Relaxed structures: In0.25Ga0.75As0.25Sb0.75/In0.125Al0.0625Ga0.8125As0.0625Sb0.9375 on GaSb(001)

Each layer is strained to the substrate's lattice, and an alloy is one quasirandom cell.

Bulk In0.125Al0.0625Ga0.8125As0.0625Sb0.9375, strained in its (001) plane (1 Al, 1 As, 13 Ga, 2 In and 15 Sb atoms), relaxed in r2SCAN+rVV10:
32
Lattice="8.6394 0 0 0 8.6394 0 0 0 12.3287" pbc="T T T"
Ga 0.019 4.342 0.747
Ga 4.295 4.321 0.776
In 0.017 8.627 0.752
Ga 4.287 8.638 0.781
Sb 2.138 4.306 2.341
Sb 6.493 4.382 2.254
Sb 6.399 8.571 2.338
Sb 2.22 0.021 2.427
Ga 2.17 6.462 3.873
Ga 6.466 6.456 3.87
Ga 2.079 2.182 3.967
In 6.568 2.178 3.961
Sb 0.002 6.479 5.386
Sb 4.317 6.462 5.411
As 0.095 2.162 5.481
Sb 4.236 2.17 5.489
Ga 0.025 0.074 6.878
Ga 0.026 4.247 6.875
Ga 4.309 4.334 6.954
Ga 4.306 8.62 6.956
Sb 6.499 0.006 8.439
Sb 6.487 4.306 8.417
Sb 2.149 0.004 8.475
Sb 2.164 4.319 8.45
Ga 2.183 2.178 9.995
Al 6.462 2.171 9.993
Ga 2.161 6.466 9.969
Ga 6.471 6.461 9.961
Sb 0.011 2.25 11.484
Sb 0.006 6.398 11.452
Sb 4.301 6.48 11.538
Sb 4.311 2.159 11.57

A superlattice of the two layers (1 Al, 10 As, 36 Ga, 11 In and 38 Sb atoms), relaxed in r2SCAN:
96
Lattice="8.6394 0 0 0 8.6394 0 0 0 36.7792" pbc="T T T"
In 8.546 0.065 0.832
Ga 0.097 4.294 0.828
In 4.425 8.614 0.821
Ga 4.216 4.367 0.884
Sb 6.464 4.297 2.309
As 2.171 4.421 2.289
Sb 2.183 8.536 2.415
As 6.458 0.026 2.474
In 2.264 2.275 3.847
Ga 6.402 6.534 3.79
Ga 6.387 2.106 3.861
Ga 2.242 6.36 3.86
As 4.355 6.451 5.242
Sb 8.611 6.454 5.274
As 4.42 2.159 5.369
Sb 8.559 2.155 5.369
Ga 4.382 4.338 6.661
Ga 4.359 8.593 6.669
Ga 8.59 4.336 6.823
Ga 8.621 8.594 6.822
Sb 2.195 4.387 8.194
Sb 2.198 8.547 8.225
Sb 6.45 4.327 8.314
Sb 6.46 8.625 8.35
Ga 2.175 6.46 9.828
In 2.161 2.153 9.86
Ga 6.464 2.198 9.871
Ga 6.47 6.44 9.858
Sb 4.324 6.418 11.36
Sb 8.636 6.414 11.38
Sb 4.4 2.237 11.479
Sb 8.547 2.238 11.508
Ga 4.257 4.37 12.992
Ga 0.055 4.372 13.077
In 4.439 8.608 13.064
In 8.485 8.601 13.134
As 2.215 4.415 14.414
Sb 6.411 4.349 14.543
Sb 2.18 8.553 14.64
As 6.417 8.622 14.79
In 2.269 2.317 16.041
Ga 2.295 6.33 16.02
Ga 6.348 2.135 16.081
Ga 6.343 6.507 16.114
Sb 0.033 6.355 17.417
Sb 8.548 2.277 17.53
As 4.393 2.18 17.615
As 4.284 6.444 17.555
Ga 4.284 8.633 18.934
Ga 4.332 4.32 18.969
In 0.045 8.596 19.028
Ga 8.619 4.362 19.095
Sb 6.379 8.546 20.547
Sb 2.173 4.295 20.571
Sb 6.454 4.403 20.555
Sb 2.265 0.027 20.664
Ga 2.198 6.457 22.107
Ga 6.44 6.477 22.144
Ga 2.108 2.184 22.214
In 6.554 2.152 22.19
Sb 0.012 6.483 23.615
As 0.096 2.158 23.706
Sb 4.308 6.468 23.693
Sb 4.246 2.166 23.757
Ga 0.033 0.075 25.116
Ga 0.029 4.247 25.115
Ga 4.312 4.331 25.224
Ga 4.305 8.625 25.226
Sb 2.145 0.007 26.728
Sb 6.507 0.007 26.69
Sb 2.158 4.317 26.717
Sb 6.496 4.308 26.68
Ga 2.156 6.478 28.232
Ga 6.473 6.469 28.223
Ga 2.177 2.167 28.257
Al 6.465 2.166 28.251
Sb 0.009 2.232 29.745
Sb 0.004 6.419 29.721
Sb 4.309 2.145 29.829
Sb 4.3 6.495 29.806
Ga 0.033 4.338 31.306
Ga 4.275 4.317 31.344
Ga 4.295 0.005 31.413
In 8.636 8.632 31.385
Sb 6.496 4.363 32.774
Sb 2.128 4.31 32.923
Sb 6.396 8.591 33.014
Sb 2.211 0.031 33.054
Ga 6.47 6.382 34.43
Ga 2.162 6.455 34.48
Ga 2.068 2.207 34.584
In 6.584 2.258 34.598
Sb 4.337 6.366 35.97
Sb 8.616 6.402 35.981
As 0.109 2.276 36.132
Sb 4.225 2.289 36.093
